Relaxed structures: P6222 TaGe2(10-11) on Pm-3m ZrRu(110)

2 cells of TaGe2(10-11) on 5 of ZrRu(110), with [11-2-3] along [1-1-2]; the film is strained by −0.5% and −4.7% in the plane and +1.7% along its normal. The learned potential PET-MAD placed the film on the substrate, for up to three pairs of terminations. DFT then relaxed up to 6 Å on each side of the interface, with the rest of the substrate held and the rest of the film rigid, and the same atoms of each slab alone.

The interface (48 Ge, 25 Ru, 24 Ta and 25 Zr atoms), relaxed in r2SCAN+rVV10:
122
Lattice="-6.5082 4.602 0 -3.2541 -9.204 0 0 0 38.4" pbc="T T F"
Zr -9.756 -4.601 6.685
Zr -6.502 -4.601 6.685
Zr -3.248 -4.601 6.685
Zr -6.502 0 6.685
Zr -3.248 0 6.685
Ru -4.874 -6.906 6.933
Ru -8.128 -2.304 6.933
Ru -4.874 -2.304 6.933
Ru -1.62 -2.304 6.933
Ru -4.874 2.298 6.933
Zr -6.502 -6.902 9.001
Zr -3.248 -6.902 9.001
Ru -8.136 -4.604 9.02
Ru -4.882 -4.604 9.02
Ru -1.628 -4.604 9.02
Zr -6.502 -2.3 9.001
Zr -3.248 -2.3 9.001
Ru -4.882 -0.002 9.02
Ru -1.628 -0.002 9.02
Zr -6.502 2.302 9.001
Ru -4.881 -6.903 11.34
Zr -6.508 -4.602 11.34
Zr -3.254 -4.602 11.34
Ru -8.135 -2.301 11.34
Ru -4.881 -2.301 11.34
Ru -1.627 -2.301 11.34
Zr -6.508 0 11.34
Zr -3.254 0 11.34
Zr 0 0 11.34
Ru -4.881 2.301 11.34
Zr -3.254 -6.894 13.64
Ru -8.141 -4.606 13.607
Ru -4.859 -4.591 13.6
Ru -1.637 -4.579 13.633
Zr -6.512 -2.3 13.603
Zr -3.26 -2.265 13.648
Ru -1.622 0.001 13.649
Zr -3.255 2.239 13.609
Zr -6.5 2.324 13.633
Ru -4.894 0.009 13.681
Ru -4.806 -6.957 15.82
Zr -6.463 -4.822 15.799
Ru -8.111 -2.24 15.806
Ru -1.589 -2.241 15.809
Ru -4.987 -2.334 15.889
Ru -4.983 2.376 15.903
Zr -3.253 -4.498 16.046
Zr -6.602 -0.059 16.017
Zr -9.69 -4.473 16.099
Zr -3.211 0.097 16.087
Ge -6.786 -3.204 17.731
Ge -3.189 -2.067 17.72
Ge -5.115 1.016 17.959
Ge -4.717 -5.8 18.102
Ta -7.08 2.795 18.297
Ta -2.214 -6.248 18.447
Ta -7.142 -6.101 18.893
Ta -5.388 -1.486 19.056
Ge -8.829 -4.216 19.175
Ge -7.171 0.354 19.384
Ta -4.729 -8.064 19.519
Ta -3.157 -3.677 19.655
Ge -5.658 -4.075 20.095
Ge -3.899 0.53 20.12
Ge -1.685 -1.426 20.63
Ge -5.661 2.42 20.743
Ge -3.287 -6.122 20.806
Ge -7.298 -2.206 20.776
Ge -5.73 -6.584 21.423
Ge -4.068 -1.984 21.418
Ge -3.357 -8.584 21.841
Ge -1.711 -3.923 21.927
Ta -7.404 -4.713 22.013
Ta -5.757 -0.103 21.96
Ta -4.207 -4.493 22.624
Ta -2.561 0.099 22.648
Ge -5.88 -2.615 23.23
Ta -8.367 -1.886 23.195
Ge -4.253 1.985 23.221
Ta -6.742 2.728 23.167
Ge -4.362 -7.026 23.801
Ge -2.735 -2.424 23.801
Ge -6.026 -5.188 24.425
Ge -8.488 -4.44 24.41
Ge -4.399 -0.586 24.425
Ge -6.861 0.162 24.41
Ge -2.822 -4.949 25.076
Ge -1.195 -0.347 25.076
Ge -6.968 -2.326 25.614
Ge -5.341 2.276 25.614
Ta -4.51 -3.094 25.664
Ta -2.883 1.508 25.664
Ta -2.926 -7.457 26.27
Ta -1.299 -2.855 26.27
Ta -7.097 -4.859 26.827
Ta -5.47 -0.257 26.827
Ge -4.612 -5.588 26.91
Ge -2.985 -0.986 26.91
Ge -7.93 -0.795 27.499
Ge -6.303 3.807 27.499
Ge -4.706 -8.151 28.107
Ge -3.079 -3.549 28.107
Ge -5.584 -2.818 28.056
Ge -3.957 1.784 28.056
Ge -8.066 -3.355 28.805
Ge -6.439 1.247 28.805
Ta -3.23 -6.046 29.253
Ge -5.689 -5.287 29.33
Ta -1.603 -1.444 29.253
Ge -4.062 -0.685 29.33
Ta -6.548 -1.236 29.909
Ta -4.92 3.366 29.909
Ta -4.204 -3.212 30.435
Ta -2.576 1.39 30.435
Ge -3.349 -8.535 30.745
Ge -1.721 -3.933 30.745
Ge -6.694 -3.802 31.235
Ge -5.067 0.8 31.235
Ge -4.59 -5.683 31.764
Ge -8.491 -1.755 31.764
Ge -2.963 -1.081 31.764
Ge -6.864 2.847 31.764

The strained slab of P6222 TaGe2(10-11) alone (48 Ge and 24 Ta atoms), relaxed in r2SCAN+rVV10:
72
Lattice="-6.5082 4.602 0 -3.2541 -9.204 0 0 0 28" pbc="T T F"
Ge -6.829 -3.445 6.905
Ge -5.202 1.157 6.905
Ge -4.648 -5.787 7.434
Ge -3.021 -1.185 7.434
Ta -8.662 -1.621 7.781
Ta -7.035 2.981 7.781
Ta -7.092 -6.08 8.355
Ge -8.759 -4.146 8.416
Ta -5.465 -1.478 8.355
Ge -7.132 0.456 8.417
Ta -4.728 -8.133 8.882
Ta -3.101 -3.531 8.882
Ge -5.635 -4.012 9.233
Ge -4.008 0.59 9.233
Ge -3.266 -6.029 10.068
Ge -7.303 -2.196 10.071
Ge -1.639 -1.427 10.069
Ge -5.676 2.406 10.071
Ge -5.699 -6.572 10.714
Ge -4.072 -1.97 10.714
Ge -3.315 -8.523 11.168
Ge -1.688 -3.921 11.168
Ta -7.379 -4.713 11.259
Ta -5.753 -0.111 11.259
Ta -4.175 -4.473 11.936
Ta -2.548 0.129 11.935
Ge -5.872 -2.609 12.505
Ta -8.355 -1.854 12.495
Ge -4.245 1.993 12.505
Ta -6.728 2.748 12.495
Ge -4.353 -7.005 13.093
Ge -2.726 -2.403 13.093
Ge -6.018 -5.167 13.717
Ge -8.479 -4.42 13.702
Ge -4.391 -0.565 13.717
Ge -6.852 0.182 13.702
Ge -2.813 -4.929 14.368
Ge -1.187 -0.327 14.368
Ge -6.96 -2.305 14.906
Ge -5.333 2.297 14.906
Ta -4.501 -3.073 14.956
Ta -2.874 1.529 14.956
Ta -2.917 -7.437 15.562
Ta -1.29 -2.835 15.562
Ta -7.088 -4.838 16.119
Ta -5.461 -0.236 16.119
Ge -4.603 -5.567 16.201
Ge -2.976 -0.965 16.201
Ge -7.921 -0.774 16.791
Ge -6.294 3.828 16.791
Ge -5.575 -2.797 17.348
Ge -3.948 1.805 17.348
Ge -4.697 -8.131 17.399
Ge -3.07 -3.529 17.399
Ge -8.057 -3.334 18.097
Ge -6.43 1.268 18.097
Ta -3.221 -6.025 18.545
Ta -1.594 -1.423 18.545
Ge -5.681 -5.267 18.622
Ge -4.054 -0.665 18.622
Ta -6.539 -1.215 19.201
Ta -4.912 3.387 19.201
Ta -4.195 -3.191 19.727
Ta -2.568 1.411 19.727
Ge -3.34 -8.515 20.037
Ge -1.713 -3.913 20.037
Ge -6.686 -3.781 20.527
Ge -5.059 0.821 20.527
Ge -4.581 -5.663 21.056
Ge -8.482 -1.734 21.055
Ge -2.954 -1.061 21.056
Ge -6.855 2.868 21.055

The interface (48 Ge, 25 Ru, 24 Ta and 25 Zr atoms), relaxed in r2SCAN+rVV10:
122
Lattice="-6.5082 4.602 0 -3.2541 -9.204 0 0 0 40.32" pbc="T T F"
Zr -9.756 -4.601 7.408
Zr -6.502 -4.601 7.408
Zr -3.248 -4.601 7.408
Zr -6.502 0 7.408
Zr -3.248 0 7.408
Ru -4.874 -6.906 7.656
Ru -8.128 -2.304 7.656
Ru -4.874 -2.304 7.656
Ru -1.62 -2.304 7.656
Ru -4.874 2.298 7.656
Zr -6.502 -6.902 9.723
Zr -3.248 -6.902 9.723
Ru -8.136 -4.604 9.743
Ru -4.882 -4.604 9.743
Ru -1.628 -4.604 9.743
Zr -6.502 -2.3 9.723
Zr -3.248 -2.3 9.723
Ru -4.882 -0.002 9.743
Ru -1.628 -0.002 9.743
Zr -6.502 2.302 9.723
Ru -4.881 -6.903 12.062
Zr -6.508 -4.602 12.062
Zr -3.254 -4.602 12.062
Ru -8.135 -2.301 12.062
Ru -4.881 -2.301 12.062
Ru -1.627 -2.301 12.062
Zr -6.508 0 12.062
Zr -3.254 0 12.062
Zr 0 0 12.062
Ru -4.881 2.301 12.062
Zr -6.525 -2.35 14.316
Zr -3.244 -2.292 14.309
Ru -4.869 0.009 14.347
Zr -6.496 2.274 14.328
Zr -6.494 -6.89 14.385
Zr -3.262 -6.873 14.39
Ru -8.126 -4.617 14.368
Ru -4.882 -4.617 14.361
Ru -8.131 -0.013 14.356
Ru -1.643 0.031 14.357
Ru -4.839 -2.367 16.389
Ru -1.591 -2.313 16.45
Ru -8.169 -2.326 16.578
Ru -4.858 2.346 16.638
Zr -6.499 4.54 16.63
Ru -4.914 -6.793 16.696
Zr -6.5 -0.17 16.656
Zr -3.225 -4.503 16.831
Zr -6.471 -4.537 16.905
Zr -3.272 -0.031 16.867
Ge -6.591 1.876 18.399
Ge -3.271 -7.275 18.523
Ge -4.916 -1.759 18.691
Ge -3.375 2.181 18.74
Ge -1.469 -0.709 18.882
Ta -8.478 -5.054 19.543
Ge -2.784 -4.454 19.58
Ta -6.841 -0.368 19.816
Ta -5.184 -5.04 20.169
Ge -6.81 -3.01 20.218
Ta -3.551 -0.284 20.378
Ge -5.174 1.653 20.764
Ta -2.747 -6.833 20.967
Ta -1.202 -2.361 20.953
Ge -5.292 -7.463 21.29
Ge -3.794 -2.835 21.297
Ge -9.516 -4.761 21.922
Ge -7 -5.513 21.991
Ge -5.412 -0.983 22.074
Ge -7.86 -0.232 22.146
Ge -3.827 -5.329 22.728
Ge -2.159 -0.733 22.726
Ge -7.909 -2.748 23.196
Ge -6.282 1.936 23.228
Ta -5.466 -3.473 23.335
Ta -3.83 1.136 23.298
Ta -3.905 -7.851 23.914
Ta -2.274 -3.231 23.942
Ge -5.589 -5.98 24.528
Ta -8.063 -5.24 24.491
Ge -3.962 -1.378 24.528
Ta -6.436 -0.638 24.491
Ge -2.423 -5.767 25.107
Ge -0.796 -1.165 25.107
Ge -4.087 -3.929 25.732
Ge -6.549 -3.182 25.716
Ge -2.46 0.673 25.732
Ge -4.922 1.42 25.716
Ge -9.018 -3.691 26.382
Ge -7.391 0.911 26.382
Ge -6.656 -5.669 26.92
Ge -5.029 -1.067 26.92
Ta -4.197 -6.437 26.97
Ta -2.57 -1.835 26.97
Ta -7.508 -1.6 27.552
Ta -5.881 3.002 27.552
Ta -5.175 -3.583 28.145
Ta -3.548 1.019 28.145
Ge -2.677 -4.329 28.196
Ge -1.05 0.273 28.196
Ge -7.639 -4.154 28.798
Ge -6.012 0.448 28.798
Ge -2.774 -6.899 29.407
Ge -5.278 -6.164 29.361
Ge -1.147 -2.297 29.407
Ge -3.651 -1.562 29.361
Ge -6.165 -2.09 30.184
Ge -4.538 2.512 30.184
Ge -3.798 -3.987 30.549
Ta -7.853 -0.204 30.549
Ge -2.171 0.615 30.549
Ta -6.226 4.398 30.549
Ta -6.23 -4.587 31.2
Ta -4.603 0.015 31.2
Ta -3.833 -6.542 31.755
Ta -2.206 -1.94 31.755
Ge -8.03 -2.963 32.05
Ge -6.403 1.639 32.05
Ge -4.879 -2.364 32.532
Ge -3.252 2.238 32.532
Ge -2.977 -4.273 32.937
Ge -1.35 0.329 32.937

The strained slab of P6222 TaGe2(10-11) alone (48 Ge and 24 Ta atoms), relaxed in r2SCAN+rVV10:
72
Lattice="-6.5082 4.602 0 -3.2541 -9.204 0 0 0 28" pbc="T T F"
Ge -7.653 -2.651 6.764
Ge -6.026 1.951 6.764
Ge -4.909 -2.377 7.239
Ge -3.282 2.225 7.239
Ge -2.737 -4.711 7.629
Ge -1.11 -0.109 7.629
Ta -8.352 -4.979 7.958
Ta -6.725 -0.377 7.958
Ta -5.158 -4.911 8.535
Ta -3.531 -0.309 8.536
Ge -6.721 -2.963 9.143
Ge -5.095 1.639 9.143
Ta -2.764 -6.967 9.188
Ta -1.137 -2.365 9.188
Ge -5.261 -7.477 9.566
Ge -3.634 -2.875 9.566
Ge -6.959 -5.61 10.325
Ge -5.332 -1.008 10.325
Ge -7.831 -0.25 10.304
Ge -6.204 4.352 10.304
Ge -3.778 -5.373 10.973
Ge -2.151 -0.771 10.973
Ge -7.903 -2.735 11.539
Ge -6.276 1.867 11.539
Ta -5.412 -3.477 11.581
Ta -3.785 1.125 11.581
Ta -3.88 -7.88 12.193
Ta -2.253 -3.278 12.193
Ge -5.562 -6.006 12.805
Ta -8.036 -5.265 12.768
Ge -3.935 -1.404 12.805
Ta -6.409 -0.663 12.768
Ge -2.396 -5.793 13.384
Ge -0.769 -1.191 13.384
Ge -4.06 -3.955 14.009
Ge -6.522 -3.207 13.993
Ge -2.433 0.647 14.009
Ge -4.895 1.395 13.993
Ge -8.992 -3.716 14.659
Ge -7.364 0.886 14.659
Ta -4.171 -6.463 15.247
Ge -6.63 -5.695 15.197
Ta -2.544 -1.861 15.247
Ge -5.002 -1.093 15.197
Ta -7.482 -1.626 15.829
Ta -5.855 2.976 15.829
Ta -5.148 -3.608 16.422
Ta -3.521 0.994 16.422
Ge -2.651 -4.354 16.473
Ge -1.024 0.248 16.473
Ge -7.613 -4.18 17.075
Ge -5.986 0.422 17.075
Ge -5.251 -6.19 17.638
Ge -3.624 -1.588 17.638
Ge -2.748 -6.924 17.684
Ge -1.121 -2.322 17.684
Ge -6.139 -2.115 18.461
Ge -4.512 2.487 18.461
Ge -3.772 -4.013 18.826
Ta -7.826 -0.229 18.826
Ge -2.145 0.589 18.826
Ta -6.199 4.372 18.826
Ta -6.203 -4.612 19.477
Ta -4.576 -0.01 19.477
Ta -3.807 -6.568 20.032
Ta -2.18 -1.966 20.032
Ge -8.004 -2.989 20.327
Ge -6.377 1.613 20.327
Ge -4.853 -2.39 20.809
Ge -3.226 2.212 20.809
Ge -2.95 -4.299 21.214
Ge -1.323 0.303 21.214

The interface (48 Ge, 25 Ru, 24 Ta and 25 Zr atoms), relaxed in r2SCAN+rVV10:
122
Lattice="-6.5082 4.602 0 -3.2541 -9.204 0 0 0 38.4" pbc="T T F"
Zr -9.756 -4.601 6.553
Zr -6.502 -4.601 6.553
Zr -3.248 -4.601 6.553
Zr -6.502 0 6.553
Zr -3.248 0 6.553
Ru -4.874 -6.906 6.802
Ru -8.128 -2.304 6.802
Ru -4.874 -2.304 6.802
Ru -1.62 -2.304 6.802
Ru -4.874 2.298 6.802
Zr -6.502 -6.902 8.869
Zr -3.248 -6.902 8.869
Ru -8.136 -4.604 8.889
Ru -4.882 -4.604 8.889
Ru -1.628 -4.604 8.889
Zr -6.502 -2.3 8.869
Zr -3.248 -2.3 8.869
Ru -4.882 -0.002 8.889
Ru -1.628 -0.002 8.889
Zr -6.502 2.302 8.869
Ru -4.881 -6.903 11.208
Zr -6.508 -4.602 11.208
Zr -3.254 -4.602 11.208
Ru -8.135 -2.301 11.208
Ru -4.881 -2.301 11.208
Ru -1.627 -2.301 11.208
Zr -6.508 0 11.208
Zr -3.254 0 11.208
Zr 0 0 11.208
Ru -4.881 2.301 11.208
Zr -6.504 -6.888 13.457
Zr -3.254 -6.906 13.486
Ru -8.126 -4.579 13.522
Ru -4.891 -4.585 13.491
Zr -6.535 -2.266 13.528
Zr -3.221 -2.302 13.466
Ru -4.869 0 13.5
Ru -1.606 0.007 13.498
Zr -6.482 2.249 13.482
Ru -8.136 -0.018 13.553
Ru -4.81 -2.269 15.534
Ru -4.954 -6.842 15.624
Ru -1.547 -2.267 15.629
Ru -4.834 2.3 15.645
Zr -3.324 -4.625 15.929
Ru -8.317 -2.267 15.883
Zr -3.198 0.001 15.909
Zr -6.459 4.465 15.888
Zr -6.496 -4.465 15.988
Zr -6.519 -0.057 16.152
Ge -6.42 -6.791 17.622
Ge -3.725 -7.393 17.72
Ge -2.109 -2.892 17.862
Ge -4.672 -2.015 17.86
Ge -5.749 2.18 18.003
Ge -7.249 -2.623 18.172
Ge -4.83 -4.676 18.664
Ge -3.265 0.083 18.806
Ta -2.358 -5.316 19.015
Ta -0.848 -0.665 19.038
Ta -7.264 -5.142 19.557
Ta -5.818 -0.496 19.607
Ge -8.981 -3.263 20.122
Ta -4.988 -7.089 20.192
Ta -3.373 -2.475 20.163
Ge -7.359 1.419 20.2
Ge -5.869 -3.071 20.698
Ge -4.278 1.562 20.664
Ge -3.524 -5.025 21.343
Ge -7.565 -1.208 21.403
Ge -1.901 -0.427 21.383
Ge -5.903 3.431 21.373
Ge -5.971 -5.547 22.035
Ge -4.358 -0.945 22.034
Ge -3.604 -7.506 22.561
Ta -7.647 -3.687 22.64
Ge -1.979 -2.914 22.57
Ta -6.006 0.929 22.651
Ta -4.468 -3.453 23.235
Ta -2.841 1.149 23.235
Ta -2.111 -5.458 23.826
Ta -0.484 -0.856 23.826
Ge -6.145 -1.597 23.863
Ge -4.518 3.005 23.863
Ge -4.606 -5.986 24.442
Ge -2.979 -1.384 24.442
Ge -6.27 -4.147 25.066
Ge -8.732 -3.4 25.051
Ge -4.643 0.455 25.066
Ge -7.105 1.202 25.051
Ge -3.066 -3.909 25.717
Ge -1.439 0.693 25.717
Ta -6.381 -6.656 26.305
Ta -4.754 -2.054 26.305
Ge -7.212 -1.286 26.255
Ge -5.585 3.316 26.255
Ta -3.182 -6.416 26.876
Ta -1.555 -1.814 26.876
Ta -7.342 -3.811 27.481
Ta -5.715 0.791 27.481
Ge -4.869 -4.535 27.598
Ge -3.241 0.067 27.598
Ge -3.3 -8.973 28.114
Ge -1.673 -4.371 28.114
Ge -4.935 -7.107 28.707
Ge -3.308 -2.505 28.707
Ge -5.794 -1.761 28.693
Ge -4.167 2.841 28.693
Ge -8.251 -2.334 29.582
Ge -6.624 2.268 29.582
Ta -3.476 -5.035 29.878
Ta -1.849 -0.433 29.878
Ge -5.893 -4.263 30.359
Ge -4.266 0.339 30.359
Ta -8.421 -4.819 30.499
Ta -6.794 -0.217 30.499
Ta -6 -6.808 30.986
Ta -4.372 -2.206 30.986
Ge -3.685 -7.778 31.384
Ge -2.058 -3.176 31.384
Ge -6.883 -2.522 31.897
Ge -5.256 2.08 31.897

The strained slab of P6222 TaGe2(10-11) alone (48 Ge and 24 Ta atoms), relaxed in r2SCAN+rVV10:
72
Lattice="-6.5082 4.602 0 -3.2541 -9.204 0 0 0 28" pbc="T T F"
Ge -6.139 -6.782 6.83
Ge -4.512 -2.179 6.83
Ge -3.656 -7.403 6.926
Ge -2.029 -2.801 6.926
Ge -7.18 -2.582 7.438
Ge -5.553 2.02 7.438
Ge -4.868 -4.692 7.842
Ge -3.24 -0.089 7.843
Ta -2.37 -5.248 8.23
Ta -0.743 -0.646 8.23
Ta -7.328 -5.114 8.756
Ta -5.701 -0.512 8.757
Ge -8.966 -3.187 9.322
Ge -7.339 1.415 9.322
Ta -4.975 -7.093 9.428
Ta -3.348 -2.491 9.428
Ge -5.856 -3.06 9.839
Ge -4.229 1.543 9.84
Ge -3.503 -5.014 10.553
Ge -7.521 -1.189 10.578
Ge -1.876 -0.413 10.554
Ge -5.894 3.413 10.579
Ge -5.957 -5.526 11.226
Ge -4.33 -0.924 11.226
Ge -3.569 -7.497 11.76
Ge -1.942 -2.895 11.76
Ta -7.604 -3.655 11.851
Ta -5.977 0.947 11.851
Ta -4.433 -3.434 12.437
Ta -2.806 1.168 12.437
Ta -2.076 -5.44 13.028
Ta -0.449 -0.838 13.028
Ge -6.11 -1.578 13.065
Ge -4.483 3.024 13.065
Ge -4.571 -5.967 13.644
Ge -2.944 -1.365 13.644
Ge -6.236 -4.129 14.269
Ge -8.697 -3.382 14.253
Ge -4.609 0.473 14.269
Ge -7.07 1.22 14.253
Ge -3.032 -3.891 14.919
Ge -1.405 0.711 14.919
Ta -6.346 -6.637 15.507
Ta -4.719 -2.035 15.507
Ge -7.178 -1.267 15.457
Ge -5.551 3.335 15.457
Ta -3.147 -6.398 16.078
Ta -1.521 -1.796 16.078
Ta -7.308 -3.793 16.683
Ta -5.681 0.809 16.683
Ge -4.834 -4.516 16.8
Ge -3.207 0.086 16.8
Ge -3.265 -8.954 17.316
Ge -1.638 -4.352 17.316
Ge -4.901 -7.088 17.91
Ge -3.274 -2.486 17.91
Ge -5.759 -1.742 17.895
Ge -4.132 2.86 17.895
Ge -8.217 -2.315 18.785
Ge -6.59 2.287 18.785
Ta -3.442 -5.016 19.08
Ta -1.814 -0.415 19.08
Ge -5.859 -4.244 19.561
Ge -4.232 0.358 19.561
Ta -8.387 -4.8 19.701
Ta -6.76 -0.198 19.701
Ta -5.965 -6.789 20.188
Ta -4.338 -2.187 20.188
Ge -3.651 -7.759 20.587
Ge -2.024 -3.157 20.587
Ge -6.848 -2.503 21.099
Ge -5.221 2.099 21.099
